Relaxed structures from a DFT study of Ag at the coincidence interface of Mo(110) with Ti-terminated TiN(111)

They can include metastable forms and reference structures, such as a clean host or a free molecule. Learned potentials proposed many of the starting structures, and made any amorphous part.

A slab (AgMo84N39Ti52, net moment 7.4 μB), relaxed in r2SCAN with the first 40 atoms held:
176
Lattice="7.2762 2.5725 0 -1.819 12.8626 0 0 0 33.65" pbc="T T F"
N 1.835 0.884 12.577
N 0.319 3.456 12.578
N 3.259 3.461 12.578
N 6.189 3.461 12.577
N 1.681 6.017 12.583
N 4.643 6.024 12.578
N 0.082 8.575 12.595
N 3.031 8.578 12.595
N 5.992 8.583 12.59
N -1.424 11.161 12.583
N 1.496 11.155 12.588
N 4.421 11.15 12.592
N 2.935 13.741 12.579
Ti 1.846 2.611 13.77
Ti 4.768 2.605 13.777
Ti 0.226 5.182 13.75
Ti 3.209 5.189 13.752
Ti 6.176 5.189 13.76
Ti 1.546 7.737 13.759
Ti 4.521 7.745 13.751
Ti -0.001 10.304 13.781
Ti 2.92 10.304 13.777
Ti 5.861 10.306 13.769
Ti -1.424 12.889 13.78
Ti 1.472 12.885 13.781
Ti 4.369 12.88 13.781
Mo 1.382 1.33 16.116
Mo 5.931 3.897 16.137
Mo -0.294 6.532 16.12
Mo 2.426 6.517 16.117
Mo 5.132 6.501 16.129
Mo -1.203 9.114 16.118
Mo 1.534 9.121 16.127
Mo 4.26 9.118 16.127
Mo 0.562 11.66 16.099
Mo 3.323 11.675 16.106
Mo 2.311 14.204 16.103
Mo 5.072 14.217 16.098
Mo 0.544 3.909 16.151
Mo 3.229 3.897 16.155
Ag 5.887 12.013 4.364
Ti 1.794 2.607 6.498
Ti 4.731 2.602 6.5
Ti 0.25 5.177 6.499
Ti 3.193 5.174 6.497
Ti 6.129 5.178 6.499
Ti 1.645 7.748 6.49
Ti 4.593 7.749 6.498
Ti 0.105 10.323 6.513
Ti 3.043 10.325 6.491
Ti 5.987 10.318 6.52
Ti -1.429 12.894 6.492
Ti 1.511 12.894 6.502
Ti 4.442 12.9 6.522
N 0.341 1.742 7.632
N 3.276 1.745 7.637
N 1.741 4.319 7.634
N 4.68 4.318 7.635
N 0.201 6.884 7.638
N 3.134 6.891 7.631
N 6.078 6.888 7.635
N 1.598 9.458 7.634
N 4.528 9.456 7.635
N 0.055 12.037 7.638
N 2.989 12.03 7.641
N 4.394 14.612 7.641
N 5.93 12.032 7.655
Ti 3.076 8.6 8.848
Ti 1.823 0.882 8.852
Ti 0.289 3.458 8.851
Ti 3.228 3.459 8.853
Ti 6.165 3.457 8.852
Ti 1.682 6.03 8.85
Ti 4.623 6.031 8.851
Ti 0.141 8.595 8.863
Ti 6.018 8.598 8.858
Ti -1.401 11.176 8.864
Ti 1.538 11.17 8.857
Ti 4.47 11.166 8.864
Ti 2.938 13.747 8.86
N 1.788 2.6 10.113
N 4.723 2.6 10.116
N 0.242 5.167 10.113
N 3.186 5.169 10.112
N 6.127 5.171 10.112
N 1.628 7.736 10.118
N 4.571 7.739 10.115
N 0.08 10.311 10.123
N 3.015 10.308 10.121
N 5.959 10.31 10.122
N -1.441 12.892 10.118
N 1.489 12.887 10.119
N 4.422 12.885 10.122
Ti 0.354 1.742 11.385
Ti 3.288 1.742 11.386
Ti 1.744 4.31 11.38
Ti 4.69 4.313 11.383
Ti 0.168 6.868 11.377
Ti 3.118 6.873 11.374
Ti 6.07 6.878 11.377
Ti 1.562 9.441 11.379
Ti 4.5 9.439 11.378
Ti 0.051 12.023 11.383
Ti 2.977 12.02 11.382
Ti 5.905 12.016 11.384
Ti 4.399 14.601 11.385
Mo 2.362 2.64 18.341
Mo 5.092 2.64 18.332
Mo 0.578 7.796 18.343
Mo -0.346 10.373 18.319
Mo 2.39 10.372 18.323
Mo 5.123 10.371 18.331
Mo -1.272 12.934 18.322
Mo 1.461 12.939 18.317
Mo 4.195 12.943 18.316
Mo -0.367 2.644 18.351
Mo 1.465 5.223 18.371
Mo 4.185 5.22 18.363
Mo 3.304 7.796 18.357
Mo 6.024 7.796 18.369
Mo 1.463 1.357 20.56
Mo 0.56 3.93 20.572
Mo 3.287 3.929 20.569
Mo 6.012 3.929 20.565
Mo -0.352 6.511 20.569
Mo 2.377 6.509 20.572
Mo 5.107 6.505 20.573
Mo -1.256 9.082 20.556
Mo 1.471 9.084 20.56
Mo 4.197 9.085 20.565
Mo 0.56 11.651 20.552
Mo 3.29 11.653 20.553
Mo 2.373 14.221 20.555
Mo 5.104 14.222 20.553
Mo -0.35 2.646 22.801
Mo 2.378 2.647 22.799
Mo 5.107 2.645 22.795
Mo 1.469 5.221 22.8
Mo 4.198 5.22 22.802
Mo 0.559 7.794 22.798
Mo 3.288 7.793 22.798
Mo 6.016 7.793 22.8
Mo -0.352 10.365 22.79
Mo 2.377 10.366 22.793
Mo 5.105 10.366 22.796
Mo -1.259 12.935 22.793
Mo 1.468 12.936 22.792
Mo 4.197 12.937 22.791
Mo 1.47 1.358 25.035
Mo 0.56 3.931 25.04
Mo 3.289 3.931 25.038
Mo 6.018 3.931 25.037
Mo -0.352 6.507 25.04
Mo 2.377 6.506 25.04
Mo 5.106 6.505 25.041
Mo -1.262 9.081 25.034
Mo 1.466 9.08 25.036
Mo 4.195 9.08 25.037
Mo 0.559 11.65 25.032
Mo 3.287 11.652 25.033
Mo 2.378 14.222 25.034
Mo 5.106 14.223 25.032
Mo -0.346 2.646 27.162
Mo 2.381 2.647 27.163
Mo 5.108 2.645 27.161
Mo 1.47 5.22 27.162
Mo 4.2 5.219 27.162
Mo 0.556 7.793 27.161
Mo 3.286 7.792 27.162
Mo 6.016 7.793 27.162
Mo -0.354 10.365 27.161
Mo 2.373 10.365 27.16
Mo 5.102 10.366 27.161
Mo -1.258 12.935 27.161
Mo 1.468 12.937 27.159
Mo 4.195 12.937 27.16

A slab (AgMo83N39Ti52, net moment 8.1 μB), relaxed in r2SCAN with the first 40 atoms held:
175
Lattice="7.2762 2.5725 0 -1.819 12.8626 0 0 0 33.65" pbc="T T F"
N 1.835 0.884 12.577
N 0.319 3.456 12.578
N 3.259 3.461 12.578
N 6.189 3.461 12.577
N 1.681 6.017 12.583
N 4.643 6.024 12.578
N 0.082 8.575 12.595
N 3.031 8.578 12.595
N 5.992 8.583 12.59
N -1.424 11.161 12.583
N 1.496 11.155 12.588
N 4.421 11.15 12.592
N 2.935 13.741 12.579
Ti 1.846 2.611 13.77
Ti 4.768 2.605 13.777
Ti 0.226 5.182 13.75
Ti 3.209 5.189 13.752
Ti 6.176 5.189 13.76
Ti 1.546 7.737 13.759
Ti 4.521 7.745 13.751
Ti -0.001 10.304 13.781
Ti 2.92 10.304 13.777
Ti 5.861 10.306 13.769
Ti -1.424 12.889 13.78
Ti 1.472 12.885 13.781
Ti 4.369 12.88 13.781
Mo 1.382 1.33 16.116
Mo 5.931 3.897 16.137
Mo -0.294 6.532 16.12
Mo 2.426 6.517 16.117
Mo 5.132 6.501 16.129
Mo -1.203 9.114 16.118
Mo 1.534 9.121 16.127
Mo 4.26 9.118 16.127
Mo 0.562 11.66 16.099
Mo 3.323 11.675 16.106
Mo 2.311 14.204 16.103
Mo 5.072 14.217 16.098
Mo 0.544 3.909 16.151
Mo 3.229 3.897 16.155
Ti 1.794 2.604 6.5
Ti 4.732 2.603 6.501
Ti 0.252 5.179 6.499
Ti 3.193 5.178 6.499
Ti 6.132 5.177 6.5
Ti 1.647 7.751 6.5
Ti 4.588 7.751 6.499
Ti 0.105 10.322 6.502
Ti 3.043 10.323 6.502
Ti 5.983 10.323 6.502
Ti -1.427 12.893 6.501
Ti 1.509 12.894 6.502
Ti 4.445 12.894 6.502
N 0.342 1.745 7.635
N 3.278 1.745 7.637
N 1.742 4.319 7.634
N 4.68 4.319 7.634
N 0.196 6.889 7.636
N 3.137 6.89 7.635
N 6.078 6.891 7.634
N 1.591 9.459 7.639
N 4.531 9.46 7.637
N 0.055 12.033 7.64
N 2.992 12.032 7.64
N 5.929 12.031 7.64
N 4.395 14.606 7.638
Ti 1.824 0.884 8.855
Ti 0.289 3.459 8.851
Ti 3.228 3.459 8.852
Ti 6.165 3.458 8.854
Ti 1.683 6.03 8.852
Ti 4.625 6.031 8.851
Ti 0.136 8.598 8.857
Ti 3.076 8.599 8.855
Ti 6.017 8.601 8.854
Ti -1.401 11.171 8.857
Ti 1.536 11.17 8.858
Ti 4.473 11.169 8.858
Ti 2.94 13.745 8.856
N 1.789 2.6 10.114
N 4.723 2.6 10.116
N 0.242 5.168 10.114
N 3.186 5.169 10.113
N 6.127 5.171 10.112
N 1.625 7.738 10.118
N 4.571 7.739 10.115
N 0.079 10.311 10.122
N 3.017 10.31 10.122
N 5.958 10.31 10.121
N -1.441 12.889 10.118
N 1.49 12.887 10.12
N 4.422 12.885 10.121
Ti 0.354 1.742 11.386
Ti 3.289 1.742 11.386
Ti 1.744 4.31 11.38
Ti 4.69 4.313 11.383
Ti 0.168 6.868 11.377
Ti 3.118 6.874 11.375
Ti 6.07 6.877 11.376
Ti 1.562 9.44 11.38
Ti 4.5 9.439 11.379
Ti 0.05 12.024 11.383
Ti 2.976 12.02 11.382
Ti 5.905 12.016 11.381
Ti 4.399 14.601 11.385
Mo -0.369 2.644 18.347
Mo 2.362 2.638 18.345
Mo 5.093 2.639 18.332
Mo 0.578 7.798 18.345
Mo -0.348 10.376 18.318
Mo 2.388 10.374 18.326
Mo 5.122 10.373 18.331
Mo -1.271 12.934 18.323
Mo 1.462 12.937 18.316
Mo 4.194 12.944 18.318
Mo 1.464 5.223 18.368
Mo 4.184 5.219 18.364
Mo 3.305 7.796 18.353
Mo 6.022 7.798 18.37
Mo 1.462 1.358 20.553
Mo 0.56 3.93 20.569
Mo 3.287 3.929 20.565
Mo 6.016 3.925 20.566
Mo -0.354 6.513 20.566
Mo 2.377 6.51 20.568
Mo 5.107 6.506 20.568
Mo -1.258 9.084 20.559
Mo 1.468 9.083 20.553
Mo 4.191 9.089 20.566
Mo 0.559 11.652 20.56
Mo 3.291 11.656 20.561
Mo 2.373 14.22 20.559
Mo 5.103 14.22 20.561
Mo -0.354 2.645 22.794
Mo 2.375 2.64 22.799
Mo 5.1 2.645 22.795
Mo 1.468 5.222 22.786
Mo 4.194 5.22 22.79
Mo 0.561 7.802 22.798
Mo 3.289 7.798 22.792
Mo 6.017 7.796 22.788
Mo -0.348 10.365 22.794
Mo 2.383 10.373 22.802
Mo 5.111 10.369 22.795
Mo -1.267 12.931 22.803
Mo 1.462 12.938 22.795
Mo 4.195 12.938 22.794
Mo 1.454 1.358 25.026
Mo 0.551 3.934 25.028
Mo 3.272 3.933 25.016
Mo 6 3.934 25.036
Mo -0.337 6.507 25.017
Mo 2.383 6.506 25.028
Mo 5.105 6.506 25.031
Mo 1.479 9.083 25.027
Mo 4.21 9.08 25.037
Mo 3.281 11.646 25.019
Mo 0.557 11.652 25.04
Mo 5.109 14.23 25.018
Mo -1.272 9.094 25.053
Mo 2.386 14.211 25.052
Mo -0.347 2.635 27.146
Mo 5.034 2.743 27.145
Mo 1.469 5.221 27.145
Mo 3.283 7.806 27.145
Mo -0.237 10.337 27.141
Mo 5.175 10.272 27.144
Mo 1.35 12.967 27.141
Mo 2.378 2.647 27.165
Mo 4.2 5.234 27.171
Mo 0.556 7.795 27.164
Mo 6.013 7.781 27.17
Mo 2.394 10.392 27.161
Mo -1.28 12.913 27.161
Ag 4.193 12.937 27.503
